Relaxed surfaces of ZrFe2Si2 (I4/mmm)

Miller indices refer to the conventional cell with roughly a = 3.8 Å, c = 9.2 Å. A slab's termination, or an adsorbate's site, needn't be the most stable one. Unless it was free, the lattice is the bulk crystal's, which may come from another functional.

A (103) slab (16 Fe, 16 Si and 8 Zr atoms), relaxed in RPBE:
40
Lattice="3.8683 0 0 0 14.9328 0 0 0 23.5205" pbc="T T F"
Si 1.934 4.821 7.602
Si 0 12.288 7.602
Si 1.934 0.81 8.165
Fe 1.934 7.082 8.189
Si 0 8.276 8.165
Fe 0 14.548 8.189
Zr 0 2.9 8.343
Zr 1.934 10.367 8.343
Fe 0 5.857 8.534
Fe 1.934 13.324 8.534
Fe 1.934 4.522 9.884
Fe 0 11.989 9.884
Si 1.934 2.241 10.251
Si 0 9.708 10.251
Zr 0 0.024 10.674
Zr 1.934 7.491 10.674
Si 0 5.225 10.778
Si 1.934 12.692 10.778
Fe 0 2.982 11.147
Fe 1.934 10.449 11.147
Fe 1.934 1.478 12.373
Fe 0 8.944 12.373
Si 0 6.701 12.743
Si 1.934 14.168 12.743
Zr 1.934 4.436 12.846
Zr 0 11.902 12.846
Si 0 2.219 13.27
Si 1.934 9.685 13.27
Fe 1.934 7.404 13.636
Fe 0 14.871 13.636
Fe 0 6.069 14.986
Fe 1.934 13.536 14.986
Zr 1.934 1.56 15.177
Zr 0 9.026 15.177
Fe 1.934 4.845 15.331
Fe 0 12.311 15.331
Si 0 3.65 15.355
Si 1.934 11.117 15.355
Si 1.934 7.105 15.919
Si 0 14.572 15.919

A (103) slab with H added as an adsorbate (32 Fe, 1 H, 32 Si and 16 Zr atoms), relaxed in RPBE with the first 40 atoms held:
81
Lattice="7.7366 0 0 0 14.9328 0 0 0 23.5205" pbc="T T F"
Si 1.934 4.821 6.352
Si 5.802 4.821 6.352
Si 0 12.288 6.352
Si 3.868 12.288 6.352
Si 1.934 0.81 6.915
Si 5.802 0.81 6.915
Fe 1.934 7.082 6.939
Fe 5.802 7.082 6.939
Si 0 8.276 6.915
Si 3.868 8.276 6.915
Fe 0 14.548 6.939
Fe 3.868 14.548 6.939
Zr 0 2.9 7.093
Zr 3.868 2.9 7.093
Zr 1.934 10.367 7.093
Zr 5.802 10.367 7.093
Fe 0 5.857 7.284
Fe 3.868 5.857 7.284
Fe 1.934 13.324 7.284
Fe 5.802 13.324 7.284
Fe 1.934 4.522 8.634
Fe 5.802 4.522 8.634
Fe 0 11.989 8.634
Fe 3.868 11.989 8.634
Si 1.934 2.241 9.001
Si 5.802 2.241 9.001
Si 0 9.708 9.001
Si 3.868 9.708 9.001
Zr 0 0.024 9.424
Zr 3.868 0.024 9.424
Zr 1.934 7.491 9.424
Zr 5.802 7.491 9.424
Si 0 5.225 9.528
Si 3.868 5.225 9.528
Si 1.934 12.692 9.528
Si 5.802 12.692 9.528
Fe 0 2.982 9.897
Fe 3.868 2.982 9.897
Fe 1.934 10.449 9.897
Fe 5.802 10.449 9.897
Fe 1.935 1.484 11.121
Fe 5.802 1.484 11.121
Fe 0 8.934 11.117
Fe 3.868 8.945 11.126
Si 0 6.689 11.492
Si 3.868 6.696 11.492
Si 1.927 14.169 11.483
Si 5.81 14.169 11.483
Zr 1.936 4.433 11.598
Zr 5.801 4.433 11.598
Zr 3.868 11.903 11.634
Zr 0 11.926 11.731
Si 0 2.243 12.014
Si 3.868 2.223 12.015
Si 1.923 9.657 12.005
Si 5.813 9.657 12.005
Fe 1.934 7.388 12.391
Fe 5.803 7.388 12.391
Fe 0 14.913 12.357
Fe 3.868 14.883 12.357
Fe 0 6.027 13.726
Fe 3.868 6.027 13.727
Fe 1.932 13.474 13.686
Fe 5.804 13.474 13.686
Zr 1.929 1.505 13.893
Zr 5.807 1.505 13.893
Zr 3.868 8.945 13.906
Zr 0 8.974 13.948
Si 1.96 11.112 13.988
Si 5.777 11.112 13.988
Si 0 3.609 14.128
Si 3.868 3.606 14.11
Fe 1.936 4.81 14.092
Fe 5.8 4.81 14.092
Fe 3.868 12.249 14.214
Fe 0 11.949 14.599
Si 0 14.326 14.57
Si 3.868 14.511 14.62
Si 1.931 7.067 14.679
Si 5.806 7.067 14.679
H 0 10.594 15.437

A (103) slab with H added as an adsorbate (32 Fe, 1 H, 32 Si and 16 Zr atoms), relaxed in RPBE with the first 40 atoms held:
81
Lattice="7.7366 0 0 0 14.9328 0 0 0 23.5205" pbc="T T F"
Si 1.934 4.821 6.352
Si 5.802 4.821 6.352
Si 0 12.288 6.352
Si 3.868 12.288 6.352
Si 1.934 0.81 6.915
Si 5.802 0.81 6.915
Fe 1.934 7.082 6.939
Fe 5.802 7.082 6.939
Si 0 8.276 6.915
Si 3.868 8.276 6.915
Fe 0 14.548 6.939
Fe 3.868 14.548 6.939
Zr 0 2.9 7.093
Zr 3.868 2.9 7.093
Zr 1.934 10.367 7.093
Zr 5.802 10.367 7.093
Fe 0 5.857 7.284
Fe 3.868 5.857 7.284
Fe 1.934 13.324 7.284
Fe 5.802 13.324 7.284
Fe 1.934 4.522 8.634
Fe 5.802 4.522 8.634
Fe 0 11.989 8.634
Fe 3.868 11.989 8.634
Si 1.934 2.241 9.001
Si 5.802 2.241 9.001
Si 0 9.708 9.001
Si 3.868 9.708 9.001
Zr 0 0.024 9.424
Zr 3.868 0.024 9.424
Zr 1.934 7.491 9.424
Zr 5.802 7.491 9.424
Si 0 5.225 9.528
Si 3.868 5.225 9.528
Si 1.934 12.692 9.528
Si 5.802 12.692 9.528
Fe 0 2.982 9.897
Fe 3.868 2.982 9.897
Fe 1.934 10.449 9.897
Fe 5.802 10.449 9.897
Fe 1.935 1.481 11.129
Fe 5.801 1.481 11.129
Fe 0 8.94 11.121
Fe 3.868 8.937 11.119
Si 0 6.698 11.489
Si 3.868 6.695 11.489
Si 1.919 14.171 11.5
Si 5.817 14.171 11.5
Zr 1.928 4.434 11.602
Zr 5.808 4.434 11.602
Zr 0 11.899 11.63
Zr 3.868 11.897 11.592
Si 0 2.229 12.015
Si 3.868 2.228 12.01
Si 1.935 9.669 12.014
Si 5.802 9.669 12.014
Fe 1.935 7.392 12.384
Fe 5.801 7.392 12.384
Fe 0 14.91 12.441
Fe 3.868 14.873 12.377
Fe 3.868 6.048 13.731
Fe 0 6.072 13.733
Fe 1.941 13.491 13.72
Fe 5.795 13.491 13.72
Zr 1.964 1.54 13.89
Zr 5.773 1.54 13.89
Zr 0 9.016 13.926
Zr 3.868 8.999 13.922
Si 3.868 3.626 14.122
Si 0 3.663 14.053
Fe 1.944 4.836 14.095
Fe 5.793 4.836 14.095
Si 1.948 11.077 14.112
Si 5.788 11.077 14.112
Fe 3.868 12.287 14.088
Fe 0 12.2 14.156
Si 1.931 7.093 14.671
Si 5.805 7.093 14.671
Si 0 14.43 14.672
Si 3.868 14.55 14.667
H 0 0.57 15.798

A (103) slab with N added as an adsorbate (32 Fe, 1 N, 32 Si and 16 Zr atoms), relaxed in RPBE with the first 40 atoms held:
81
Lattice="7.7366 0 0 0 14.9328 0 0 0 23.5205" pbc="T T F"
Si 1.934 4.821 6.352
Si 5.802 4.821 6.352
Si 0 12.288 6.352
Si 3.868 12.288 6.352
Si 1.934 0.81 6.915
Si 5.802 0.81 6.915
Fe 1.934 7.082 6.939
Fe 5.802 7.082 6.939
Si 0 8.276 6.915
Si 3.868 8.276 6.915
Fe 0 14.548 6.939
Fe 3.868 14.548 6.939
Zr 0 2.9 7.093
Zr 3.868 2.9 7.093
Zr 1.934 10.367 7.093
Zr 5.802 10.367 7.093
Fe 0 5.857 7.284
Fe 3.868 5.857 7.284
Fe 1.934 13.324 7.284
Fe 5.802 13.324 7.284
Fe 1.934 4.522 8.634
Fe 5.802 4.522 8.634
Fe 0 11.989 8.634
Fe 3.868 11.989 8.634
Si 1.934 2.241 9.001
Si 5.802 2.241 9.001
Si 0 9.708 9.001
Si 3.868 9.708 9.001
Zr 0 0.024 9.424
Zr 3.868 0.024 9.424
Zr 1.934 7.491 9.424
Zr 5.802 7.491 9.424
Si 0 5.225 9.528
Si 3.868 5.225 9.528
Si 1.934 12.692 9.528
Si 5.802 12.692 9.528
Fe 0 2.982 9.897
Fe 3.868 2.982 9.897
Fe 1.934 10.449 9.897
Fe 5.802 10.449 9.897
Fe 1.934 1.485 11.124
Fe 5.802 1.477 11.12
Fe 3.875 8.941 11.131
Fe 7.73 8.941 11.131
Si 3.882 6.701 11.481
Si 7.722 6.701 11.481
Si 1.934 14.175 11.485
Si 5.802 14.168 11.482
Zr 1.934 4.43 11.613
Zr 5.802 4.42 11.598
Zr 3.891 11.908 11.592
Zr 7.714 11.908 11.592
Si 3.871 2.213 12.016
Si 7.734 2.213 12.016
Si 1.934 9.684 12.001
Si 5.802 9.691 12.066
Fe 1.934 7.405 12.324
Fe 5.802 7.424 12.382
Fe 3.87 14.87 12.382
Fe 7.735 14.87 12.382
Fe 0 6.004 13.68
Fe 3.868 6.004 13.68
Fe 5.802 13.528 13.721
Fe 1.934 13.633 13.745
Zr 5.802 1.547 13.921
Zr 1.934 1.576 13.935
Si 1.934 11.279 13.92
Si 3.893 3.616 14.12
Si 7.712 3.616 14.12
Fe 1.934 4.729 14.146
Fe 5.802 4.832 14.128
Zr 0.163 9.059 14.088
Zr 3.705 9.059 14.088
Fe 3.894 12.346 14.083
Fe 7.711 12.346 14.083
Si 5.802 11.098 14.164
Si 1.934 6.948 14.605
Si 5.802 7.105 14.634
Si 3.874 14.593 14.675
Si 7.731 14.593 14.675
N 1.934 8.569 15.253

A (103) slab with N added as an adsorbate (32 Fe, 1 N, 32 Si and 16 Zr atoms), relaxed in RPBE with the first 40 atoms held:
81
Lattice="7.7366 0 0 0 14.9328 0 0 0 23.5205" pbc="T T F"
Si 1.934 4.821 6.352
Si 5.802 4.821 6.352
Si 0 12.288 6.352
Si 3.868 12.288 6.352
Si 1.934 0.81 6.915
Si 5.802 0.81 6.915
Fe 1.934 7.082 6.939
Fe 5.802 7.082 6.939
Si 0 8.276 6.915
Si 3.868 8.276 6.915
Fe 0 14.548 6.939
Fe 3.868 14.548 6.939
Zr 0 2.9 7.093
Zr 3.868 2.9 7.093
Zr 1.934 10.367 7.093
Zr 5.802 10.367 7.093
Fe 0 5.857 7.284
Fe 3.868 5.857 7.284
Fe 1.934 13.324 7.284
Fe 5.802 13.324 7.284
Fe 1.934 4.522 8.634
Fe 5.802 4.522 8.634
Fe 0 11.989 8.634
Fe 3.868 11.989 8.634
Si 1.934 2.241 9.001
Si 5.802 2.241 9.001
Si 0 9.708 9.001
Si 3.868 9.708 9.001
Zr 0 0.024 9.424
Zr 3.868 0.024 9.424
Zr 1.934 7.491 9.424
Zr 5.802 7.491 9.424
Si 0 5.225 9.528
Si 3.868 5.225 9.528
Si 1.934 12.692 9.528
Si 5.802 12.692 9.528
Fe 0 2.982 9.897
Fe 3.868 2.982 9.897
Fe 1.934 10.449 9.897
Fe 5.802 10.449 9.897
Fe 1.933 1.474 11.117
Fe 5.793 1.476 11.118
Fe 0.009 8.933 11.114
Fe 3.859 8.959 11.137
Si 3.871 6.709 11.501
Si 7.736 6.69 11.489
Si 1.911 14.163 11.478
Si 5.812 14.169 11.495
Zr 1.937 4.426 11.592
Zr 5.795 4.431 11.606
Zr 3.882 11.901 11.555
Zr 7.735 11.925 11.667
Si 3.86 2.199 12.019
Si 7.73 2.234 12.011
Si 1.913 9.687 12.043
Si 5.828 9.666 11.997
Fe 1.928 7.399 12.392
Fe 5.808 7.407 12.401
Fe 3.856 14.832 12.384
Fe -0.001 14.921 12.374
Fe 3.882 6.028 13.733
Fe 7.724 6.019 13.714
Fe 1.821 13.49 13.694
Fe 5.843 13.568 13.728
Zr 1.911 1.52 13.916
Zr 5.798 1.542 13.918
Zr 3.923 8.92 13.885
Si 5.749 11.21 13.891
Zr 7.732 9.012 14.045
Fe 3.848 12.351 14.023
Si -0.001 3.623 14.118
Si 3.855 3.605 14.103
Fe 1.937 4.801 14.073
Fe 5.79 4.793 14.104
Si 2.049 11.099 14.137
Fe 0.014 12.135 14.506
Si 1.929 7.036 14.664
Si 5.817 7.048 14.695
Si 3.83 14.543 14.655
Si 7.709 14.526 14.666
N 0.69 10.656 15.224

A (103) slab (32 Fe, 32 Si and 16 Zr atoms), relaxed in RPBE with the first 40 atoms held:
80
Lattice="7.7366 0 0 0 14.9328 0 0 0 23.5205" pbc="T T F"
Si 1.934 4.821 6.352
Si 5.802 4.821 6.352
Si 0 12.288 6.352
Si 3.868 12.288 6.352
Si 1.934 0.81 6.915
Si 5.802 0.81 6.915
Fe 1.934 7.082 6.939
Fe 5.802 7.082 6.939
Si 0 8.276 6.915
Si 3.868 8.276 6.915
Fe 0 14.548 6.939
Fe 3.868 14.548 6.939
Zr 0 2.9 7.093
Zr 3.868 2.9 7.093
Zr 1.934 10.367 7.093
Zr 5.802 10.367 7.093
Fe 0 5.857 7.284
Fe 3.868 5.857 7.284
Fe 1.934 13.324 7.284
Fe 5.802 13.324 7.284
Fe 1.934 4.522 8.634
Fe 5.802 4.522 8.634
Fe 0 11.989 8.634
Fe 3.868 11.989 8.634
Si 1.934 2.241 9.001
Si 5.802 2.241 9.001
Si 0 9.708 9.001
Si 3.868 9.708 9.001
Zr 0 0.024 9.424
Zr 3.868 0.024 9.424
Zr 1.934 7.491 9.424
Zr 5.802 7.491 9.424
Si 0 5.225 9.528
Si 3.868 5.225 9.528
Si 1.934 12.692 9.528
Si 5.802 12.692 9.528
Fe 0 2.982 9.897
Fe 3.868 2.982 9.897
Fe 1.934 10.449 9.897
Fe 5.802 10.449 9.897
Fe 1.934 1.478 11.124
Fe 5.803 1.478 11.124
Fe 0 8.944 11.124
Fe 3.868 8.944 11.124
Si 0 6.701 11.493
Si 3.868 6.701 11.492
Si 1.935 14.168 11.492
Si 5.802 14.168 11.492
Zr 1.934 4.437 11.596
Zr 5.802 4.437 11.596
Zr 0 11.902 11.594
Zr 3.868 11.903 11.598
Si 0 2.218 12.021
Si 3.868 2.219 12.02
Si 1.934 9.684 12.02
Si 5.802 9.684 12.02
Fe 1.934 7.404 12.386
Fe 5.802 7.404 12.386
Fe 0 14.868 12.386
Fe 3.868 14.874 12.386
Fe 0 6.071 13.738
Fe 3.868 6.069 13.737
Fe 1.938 13.536 13.737
Fe 5.799 13.536 13.737
Zr 1.934 1.562 13.929
Zr 5.802 1.562 13.929
Zr 0 9.028 13.928
Zr 3.868 9.031 13.93
Si 0 3.651 14.105
Si 3.868 3.652 14.104
Fe 1.933 4.848 14.081
Fe 5.803 4.848 14.081
Si 1.933 11.117 14.104
Si 5.804 11.117 14.104
Fe 0 12.314 14.077
Fe 3.868 12.313 14.084
Si 1.935 7.108 14.67
Si 5.802 7.108 14.67
Si 0 14.572 14.67
Si 3.868 14.576 14.671
